Relaxed structures: Pm-3m Ni3Si(100) on Pm-3m ScPt3(100)

5 cells of Ni3Si(100) on 4 of ScPt3(100), with [02-1] along [010]; the film is strained by +2.8% and +2.8% in the plane and −2.8% along its normal. The learned potential PET-MAD placed the film on the substrate, for up to three pairs of terminations. DFT then relaxed up to 6 Å on each side of the interface, with the rest of the substrate held and the rest of the film rigid, and the same atoms of each slab alone.

The interface (60 Ni, 36 Pt, 12 Sc and 20 Si atoms), relaxed in r2SCAN+rVV10:
128
Lattice="7.9469 0 0 0 7.9469 0 0 0 38.4" pbc="T T F"
Pt 0 1.985 7.394
Pt 3.973 1.985 7.394
Pt 1.986 3.972 7.394
Pt 5.959 3.972 7.394
Pt 0 5.959 7.394
Pt 3.973 5.959 7.394
Pt 1.986 7.945 7.394
Pt 5.959 7.945 7.394
Sc 0.002 0 9.248
Sc 3.975 0 9.248
Sc 0.002 3.973 9.248
Sc 3.975 3.973 9.248
Pt 1.986 1.986 9.31
Pt 5.96 1.986 9.31
Pt 1.986 5.96 9.31
Pt 5.96 5.96 9.31
Pt 0 1.986 11.274
Pt 3.973 1.986 11.274
Pt 1.986 3.972 11.273
Pt 5.96 3.972 11.273
Pt 0 5.959 11.274
Pt 3.973 5.959 11.274
Pt 1.986 7.946 11.273
Pt 5.96 7.946 11.273
Sc 7.941 0.011 13.238
Pt 1.983 1.986 13.242
Pt 5.967 1.981 13.246
Sc 3.973 3.984 13.238
Sc 7.945 3.961 13.239
Pt 1.988 5.959 13.243
Pt 5.95 5.963 13.246
Sc 3.977 7.934 13.239
Pt 0.002 1.985 15.204
Pt 3.98 1.987 15.18
Pt 1.986 3.975 15.244
Pt 5.958 3.969 15.236
Pt 3.966 5.959 15.204
Pt 7.937 5.961 15.178
Pt 1.984 7.944 15.225
Pt 5.958 0.003 15.275
Sc 3.988 0.201 17.167
Pt 1.808 1.941 17.231
Sc 3.973 3.742 17.179
Sc 7.943 4.206 17.169
Sc 7.927 7.746 17.173
Pt 6.234 2.044 17.326
Pt 5.705 5.902 17.295
Pt 2.175 6.006 17.259
Ni 5.914 3.958 19.145
Ni 1.932 7.925 19.14
Ni 0.369 2.987 19.285
Ni 3.466 4.839 19.348
Ni 7.399 0.784 19.418
Ni 5.04 1.554 19.432
Ni 2.761 2.369 19.41
Ni 1.102 5.51 19.391
Ni 4.376 7.055 19.374
Ni 6.77 6.329 19.451
Si 1.151 1.499 20.949
Si 4.343 3.218 20.903
Si 7.477 4.651 20.899
Ni 3.452 0.682 20.966
Ni 6.665 2.465 20.979
Ni 1.893 3.925 20.965
Ni 5.141 5.426 20.984
Si 2.7 6.379 20.954
Ni 0.428 7.18 20.97
Si 5.875 7.903 20.954
Ni 7.465 0.768 22.603
Ni 5.086 1.55 22.59
Ni 2.737 2.349 22.595
Ni 0.346 3.125 22.637
Ni 3.496 4.741 22.613
Ni 1.119 5.523 22.607
Ni 6.719 6.323 22.585
Ni 4.329 7.1 22.621
Ni 5.896 3.937 22.697
Ni 1.927 7.914 22.69
Ni 3.515 0.757 24.298
Si 1.131 1.552 24.298
Ni 6.694 2.346 24.298
Si 4.31 3.141 24.298
Ni 1.926 3.936 24.298
Si 7.489 4.73 24.298
Ni 5.105 5.525 24.298
Si 2.721 6.32 24.298
Ni 0.337 7.114 24.298
Si 5.899 7.909 24.298
Ni 7.489 0.757 25.979
Ni 5.105 1.552 25.979
Ni 2.721 2.346 25.979
Ni 0.337 3.141 25.979
Ni 5.899 3.936 25.979
Ni 3.515 4.73 25.979
Ni 1.131 5.525 25.979
Ni 6.694 6.32 25.979
Ni 4.31 7.114 25.979
Ni 1.926 7.909 25.979
Si 1.135 1.551 27.634
Si 4.313 3.14 27.634
Si 7.492 4.73 27.634
Si 2.724 6.319 27.634
Si 5.903 7.909 27.634
Ni 3.514 0.757 27.65
Ni 6.693 2.347 27.65
Ni 1.925 3.936 27.65
Ni 5.104 5.525 27.65
Ni 0.336 7.115 27.65
Ni 7.488 0.757 29.331
Ni 5.105 1.551 29.332
Ni 2.72 2.347 29.331
Ni 0.337 3.14 29.332
Ni 5.898 3.936 29.331
Ni 3.515 4.73 29.332
Ni 1.13 5.526 29.331
Ni 6.694 6.319 29.332
Ni 4.309 7.115 29.331
Ni 1.926 7.908 29.332
Si 1.132 1.55 30.895
Si 4.311 3.139 30.895
Si 7.489 4.729 30.895
Si 2.721 6.318 30.895
Si 5.9 7.908 30.895
Ni 3.519 0.758 31.022
Ni 6.697 2.348 31.022
Ni 1.929 3.937 31.022
Ni 5.108 5.526 31.022
Ni 0.34 7.116 31.022

The strained slab of Pm-3m Ni3Si(100) alone (60 Ni and 20 Si atoms), relaxed in r2SCAN+rVV10:
80
Lattice="7.9469 0 0 0 7.9469 0 0 0 25.6" pbc="T T F"
Ni 7.48 0.758 6.99
Ni 5.096 1.553 6.993
Ni 2.718 2.349 6.99
Ni 0.332 3.138 6.989
Ni 5.895 3.937 6.991
Ni 3.509 4.73 6.99
Ni 1.128 5.527 6.99
Ni 6.69 6.315 6.991
Ni 4.307 7.116 6.988
Ni 1.917 7.909 6.985
Si 1.127 1.553 8.514
Si 4.306 3.144 8.517
Si 7.486 4.73 8.515
Si 2.717 6.324 8.514
Si 5.894 7.909 8.515
Ni 3.504 0.755 8.57
Ni 6.688 2.347 8.573
Ni 1.919 3.937 8.572
Ni 5.096 5.526 8.572
Ni 0.33 7.116 8.572
Ni 7.481 0.758 10.23
Ni 5.097 1.551 10.227
Ni 2.713 2.346 10.228
Ni 0.329 3.141 10.229
Ni 5.891 3.936 10.229
Ni 3.507 4.732 10.229
Ni 1.123 5.525 10.229
Ni 6.686 6.319 10.228
Ni 4.303 7.116 10.229
Ni 1.919 7.908 10.23
Ni 3.509 0.757 11.891
Si 1.125 1.552 11.891
Ni 6.687 2.346 11.891
Si 4.303 3.141 11.891
Ni 1.919 3.936 11.891
Si 7.482 4.73 11.891
Ni 5.098 5.525 11.891
Si 2.714 6.32 11.891
Ni 0.33 7.114 11.891
Si 5.893 7.909 11.891
Ni 7.482 0.757 13.572
Ni 5.098 1.552 13.572
Ni 2.714 2.346 13.572
Ni 0.33 3.141 13.572
Ni 5.893 3.936 13.572
Ni 3.509 4.73 13.572
Ni 1.125 5.525 13.572
Ni 6.687 6.32 13.572
Ni 4.303 7.114 13.572
Ni 1.919 7.909 13.572
Ni 3.508 0.757 15.243
Si 1.128 1.551 15.227
Ni 6.686 2.347 15.243
Si 4.306 3.14 15.227
Ni 1.918 3.936 15.243
Si 7.485 4.73 15.227
Ni 5.097 5.525 15.243
Si 2.717 6.319 15.227
Ni 0.329 7.115 15.243
Si 5.896 7.909 15.227
Ni 7.481 0.757 16.924
Ni 5.098 1.551 16.925
Ni 2.713 2.347 16.924
Ni 0.33 3.14 16.925
Ni 5.891 3.936 16.924
Ni 3.509 4.73 16.925
Ni 1.123 5.526 16.924
Ni 6.687 6.319 16.925
Ni 4.302 7.115 16.924
Ni 1.919 7.908 16.925
Si 1.125 1.55 18.488
Si 4.304 3.139 18.488
Si 7.482 4.729 18.488
Si 2.714 6.318 18.488
Si 5.893 7.908 18.488
Ni 3.512 0.758 18.615
Ni 6.691 2.348 18.615
Ni 1.923 3.937 18.615
Ni 5.101 5.526 18.615
Ni 0.333 7.116 18.615

The interface (60 Ni, 36 Pt, 12 Sc and 20 Si atoms), relaxed in r2SCAN+rVV10:
128
Lattice="7.9469 0 0 0 7.9469 0 0 0 38.4" pbc="T T F"
Sc 0 3.972 7.391
Sc 3.974 3.972 7.391
Sc 0 7.946 7.391
Sc 3.974 7.946 7.391
Pt 1.984 1.986 7.467
Pt 5.957 1.986 7.467
Pt 1.984 5.959 7.467
Pt 5.957 5.959 7.467
Pt 1.986 0.001 9.412
Pt 5.96 0.001 9.412
Pt 0.001 1.986 9.412
Pt 3.974 1.986 9.412
Pt 1.986 3.974 9.412
Pt 5.96 3.974 9.412
Pt 0.001 5.959 9.412
Pt 3.974 5.959 9.412
Pt 1.987 1.988 11.409
Pt 5.96 1.988 11.409
Sc 3.971 3.972 11.408
Sc 7.945 3.972 11.408
Pt 1.987 5.961 11.409
Pt 5.96 5.961 11.409
Sc 3.971 7.945 11.408
Sc 7.945 7.945 11.408
Pt 0.001 1.979 13.39
Pt 3.972 1.981 13.379
Pt 1.973 3.976 13.39
Pt 5.962 3.979 13.379
Pt 3.965 5.954 13.383
Pt 7.943 5.955 13.407
Pt 1.975 7.928 13.38
Pt 5.965 7.934 13.39
Pt 1.942 1.943 15.328
Pt 6.02 1.995 15.333
Sc 3.941 4.007 15.325
Sc 3.984 7.896 15.329
Sc 0.002 3.961 15.392
Pt 1.97 5.959 15.42
Pt 5.941 5.953 15.399
Sc 7.93 7.933 15.407
Pt 4.001 1.989 17.073
Pt 5.93 0.019 17.342
Pt 1.95 3.853 17.309
Pt 5.86 3.997 17.326
Pt 2.075 0.038 17.361
Pt 3.893 5.914 17.535
Pt 7.939 5.94 17.456
Pt 7.903 1.954 17.563
Ni 2.123 5.196 19.346
Ni 5.624 6.452 19.328
Ni 0.579 0.121 19.37
Si 6.263 1.054 19.441
Ni 3.684 1.761 19.401
Si 1.447 2.626 19.392
Ni 7.036 3.451 19.443
Si 4.65 4.235 19.412
Si 3.049 7.365 19.466
Si 7.817 5.777 19.749
Ni 4.627 0.19 20.992
Ni 5.399 2.576 21.016
Ni 3.052 3.456 20.986
Ni 3.849 5.791 21.03
Ni 2.185 1.042 21.093
Ni 7.801 1.796 21.069
Ni 0.693 4.152 21.12
Ni 6.987 7.403 21.149
Ni 6.185 4.954 21.173
Ni 1.479 6.628 21.187
Ni 3.828 1.815 22.722
Ni 0.636 0.248 22.799
Si 6.192 1.03 22.784
Si 1.456 2.599 22.793
Ni 7 3.362 22.766
Si 4.597 4.178 22.785
Ni 2.275 4.974 22.764
Si 7.803 5.78 22.794
Ni 5.381 6.593 22.77
Si 3.062 7.394 22.788
Ni 4.619 0.221 24.449
Ni 2.235 1.016 24.449
Ni 7.797 1.811 24.449
Ni 5.413 2.605 24.449
Ni 3.029 3.4 24.449
Ni 0.645 4.195 24.449
Ni 6.208 4.989 24.449
Ni 3.824 5.784 24.449
Ni 1.44 6.579 24.449
Ni 7.003 7.373 24.449
Ni 0.645 0.221 26.13
Si 6.208 1.016 26.13
Ni 3.824 1.811 26.13
Si 1.44 2.605 26.13
Ni 7.003 3.4 26.13
Si 4.619 4.195 26.13
Ni 2.235 4.989 26.13
Si 7.797 5.784 26.13
Ni 5.413 6.579 26.13
Si 3.029 7.373 26.13
Ni 4.617 0.222 27.793
Ni 2.234 1.016 27.793
Ni 7.796 1.811 27.793
Ni 5.413 2.606 27.793
Ni 3.028 3.4 27.793
Ni 0.645 4.195 27.793
Ni 6.207 4.99 27.793
Ni 3.823 5.785 27.793
Ni 1.439 6.579 27.793
Ni 7.002 7.374 27.793
Ni 0.645 0.222 29.449
Ni 3.824 1.811 29.449
Ni 7.003 3.401 29.449
Ni 2.235 4.99 29.449
Ni 5.413 6.579 29.449
Si 6.209 1.017 29.506
Si 1.441 2.606 29.506
Si 4.62 4.195 29.506
Si 7.798 5.785 29.506
Si 3.03 7.374 29.506
Ni 4.619 0.222 31.031
Ni 2.236 1.015 31.031
Ni 7.797 1.811 31.031
Ni 5.415 2.604 31.031
Ni 3.029 3.4 31.031
Ni 0.647 4.194 31.031
Ni 6.208 4.99 31.031
Ni 3.826 5.783 31.031
Ni 1.44 6.579 31.031
Ni 7.004 7.372 31.031

The strained slab of Pm-3m Ni3Si(100) alone (60 Ni and 20 Si atoms), relaxed in r2SCAN+rVV10:
80
Lattice="7.9469 0 0 0 7.9469 0 0 0 25.6" pbc="T T F"
Ni 0.633 0.194 6.957
Ni 3.812 1.783 6.957
Ni 6.991 3.373 6.957
Ni 2.223 4.962 6.957
Ni 5.402 6.551 6.957
Si 6.196 0.988 7.155
Si 1.428 2.578 7.155
Si 4.607 4.167 7.155
Si 7.786 5.756 7.155
Si 3.017 7.346 7.155
Ni 4.607 0.194 8.67
Ni 2.223 0.988 8.67
Ni 7.785 1.783 8.67
Ni 5.402 2.578 8.67
Ni 3.017 3.373 8.67
Ni 0.633 4.167 8.67
Ni 6.196 4.962 8.67
Ni 3.812 5.756 8.67
Ni 1.428 6.551 8.67
Ni 6.991 7.346 8.67
Ni 0.633 0.194 10.336
Ni 3.812 1.783 10.336
Ni 6.991 3.373 10.336
Ni 2.223 4.962 10.336
Ni 5.401 6.551 10.336
Si 6.196 0.988 10.402
Si 1.428 2.578 10.402
Si 4.607 4.167 10.402
Si 7.786 5.757 10.402
Si 3.018 7.346 10.402
Ni 4.607 0.194 12.03
Ni 2.223 0.988 12.03
Ni 7.785 1.783 12.03
Ni 5.402 2.578 12.03
Ni 3.017 3.373 12.03
Ni 0.633 4.167 12.03
Ni 6.196 4.962 12.03
Ni 3.812 5.757 12.03
Ni 1.428 6.551 12.03
Ni 6.991 7.346 12.03
Ni 0.633 0.194 13.711
Si 6.196 0.988 13.711
Ni 3.812 1.783 13.711
Si 1.428 2.578 13.711
Ni 6.991 3.373 13.711
Si 4.607 4.167 13.711
Ni 2.223 4.962 13.711
Si 7.785 5.757 13.711
Ni 5.402 6.551 13.711
Si 3.017 7.346 13.711
Ni 4.605 0.194 15.373
Ni 2.222 0.989 15.374
Ni 7.784 1.784 15.373
Ni 5.401 2.579 15.374
Ni 3.016 3.373 15.373
Ni 0.633 4.168 15.374
Ni 6.195 4.963 15.373
Ni 3.811 5.757 15.374
Ni 1.427 6.552 15.373
Ni 6.99 7.347 15.374
Ni 0.633 0.195 17.03
Ni 3.812 1.784 17.03
Ni 6.991 3.373 17.03
Ni 2.223 4.963 17.03
Ni 5.401 6.552 17.03
Si 6.197 0.989 17.087
Si 1.429 2.579 17.087
Si 4.608 4.168 17.087
Si 7.786 5.757 17.087
Si 3.018 7.347 17.087
Ni 4.607 0.194 18.612
Ni 2.224 0.987 18.612
Ni 7.785 1.784 18.612
Ni 5.403 2.577 18.612
Ni 3.017 3.373 18.612
Ni 0.635 4.166 18.612
Ni 6.196 4.963 18.612
Ni 3.814 5.755 18.612
Ni 1.428 6.552 18.612
Ni 6.992 7.345 18.612

The interface (60 Ni, 36 Pt, 12 Sc and 20 Si atoms), relaxed in r2SCAN+rVV10:
128
Lattice="7.9469 0 0 0 7.9469 0 0 0 38.4" pbc="T T F"
Pt 1.984 1.986 7.426
Pt 5.957 1.986 7.426
Sc 0 3.972 7.351
Sc 3.974 3.972 7.351
Pt 1.984 5.959 7.426
Pt 5.957 5.959 7.426
Sc 0 7.946 7.351
Sc 3.974 7.946 7.351
Pt 1.986 0.001 9.371
Pt 5.96 0.001 9.371
Pt 0.001 1.986 9.371
Pt 3.974 1.986 9.371
Pt 1.986 3.974 9.371
Pt 5.96 3.974 9.371
Pt 0.001 5.959 9.371
Pt 3.974 5.959 9.371
Pt 1.987 1.988 11.369
Pt 5.96 1.988 11.369
Sc 3.971 3.972 11.367
Sc 7.945 3.972 11.367
Pt 1.987 5.961 11.369
Pt 5.96 5.961 11.369
Sc 3.971 7.945 11.367
Sc 7.945 7.945 11.367
Pt 1.987 0.004 13.344
Pt 3.976 1.985 13.349
Pt 7.941 1.99 13.343
Pt 1.982 3.968 13.349
Pt 5.96 3.978 13.349
Pt 0.001 5.957 13.345
Pt 3.967 5.962 13.348
Pt 5.954 7.944 13.345
Sc 7.94 0 15.322
Pt 1.996 1.989 15.305
Pt 5.954 2.001 15.306
Sc 3.967 3.97 15.347
Pt 1.99 5.948 15.303
Pt 5.944 5.952 15.305
Sc 3.971 0.005 15.376
Sc 0.001 3.976 15.376
Pt 5.969 0.127 17.268
Pt 0.112 1.973 17.257
Pt 3.812 1.989 17.325
Pt 5.959 3.836 17.303
Pt 1.981 4.131 17.32
Pt 4.107 5.969 17.301
Pt 7.817 5.987 17.268
Pt 1.955 7.832 17.255
Ni 4.009 0.008 19.133
Ni 0.027 3.982 19.132
Ni 1.592 0.913 19.407
Ni 7.106 1.559 19.435
Ni 4.899 2.446 19.438
Ni 5.556 4.881 19.441
Ni 0.934 6.417 19.396
Ni 6.45 7.085 19.422
Ni 2.47 3.116 19.461
Ni 3.134 5.533 19.465
Si 5.556 0.749 20.944
Si 0.77 2.445 20.946
Si 7.256 5.539 20.941
Si 2.463 7.236 20.943
Ni 0.058 0.007 21.008
Ni 3.3 1.508 20.994
Ni 6.485 3.28 20.996
Si 4.024 3.987 20.969
Ni 1.522 4.713 20.995
Ni 4.734 6.471 20.997
Ni 1.63 0.825 22.645
Ni 7.181 1.602 22.635
Ni 4.832 2.419 22.63
Ni 2.443 3.173 22.621
Ni 5.585 4.811 22.631
Ni 3.194 5.562 22.622
Ni 0.846 6.375 22.649
Ni 6.402 7.159 22.64
Ni 4.014 0.016 22.728
Ni 0.04 3.988 22.728
Ni 0.041 0.017 24.328
Si 5.604 0.812 24.328
Ni 3.22 1.607 24.328
Si 0.836 2.401 24.328
Ni 6.398 3.196 24.328
Si 4.014 3.99 24.328
Ni 1.63 4.785 24.328
Si 7.193 5.58 24.328
Ni 4.809 6.375 24.328
Si 2.425 7.169 24.328
Ni 4.014 0.017 26.009
Ni 1.63 0.812 26.009
Ni 7.193 1.607 26.009
Ni 4.809 2.401 26.009
Ni 2.425 3.196 26.009
Ni 0.041 3.99 26.009
Ni 5.604 4.785 26.009
Ni 3.22 5.58 26.009
Ni 0.836 6.375 26.009
Ni 6.398 7.169 26.009
Ni 0.04 0.017 27.679
Si 5.607 0.811 27.663
Ni 3.219 1.607 27.679
Si 0.839 2.401 27.663
Ni 6.397 3.196 27.679
Si 4.017 3.99 27.663
Ni 1.629 4.785 27.679
Si 7.196 5.579 27.663
Ni 4.808 6.375 27.679
Si 2.428 7.169 27.663
Ni 4.013 0.018 29.36
Ni 1.63 0.811 29.361
Ni 7.192 1.607 29.36
Ni 4.809 2.401 29.361
Ni 2.424 3.196 29.36
Ni 0.041 3.99 29.361
Ni 5.603 4.786 29.36
Ni 3.22 5.579 29.361
Ni 0.834 6.375 29.36
Ni 6.398 7.169 29.361
Si 5.604 0.81 30.924
Si 0.836 2.4 30.924
Si 4.015 3.989 30.924
Si 7.193 5.578 30.924
Si 2.425 7.168 30.924
Ni 0.044 0.018 31.051
Ni 3.223 1.608 31.051
Ni 6.402 3.197 31.051
Ni 1.633 4.786 31.051
Ni 4.812 6.376 31.051
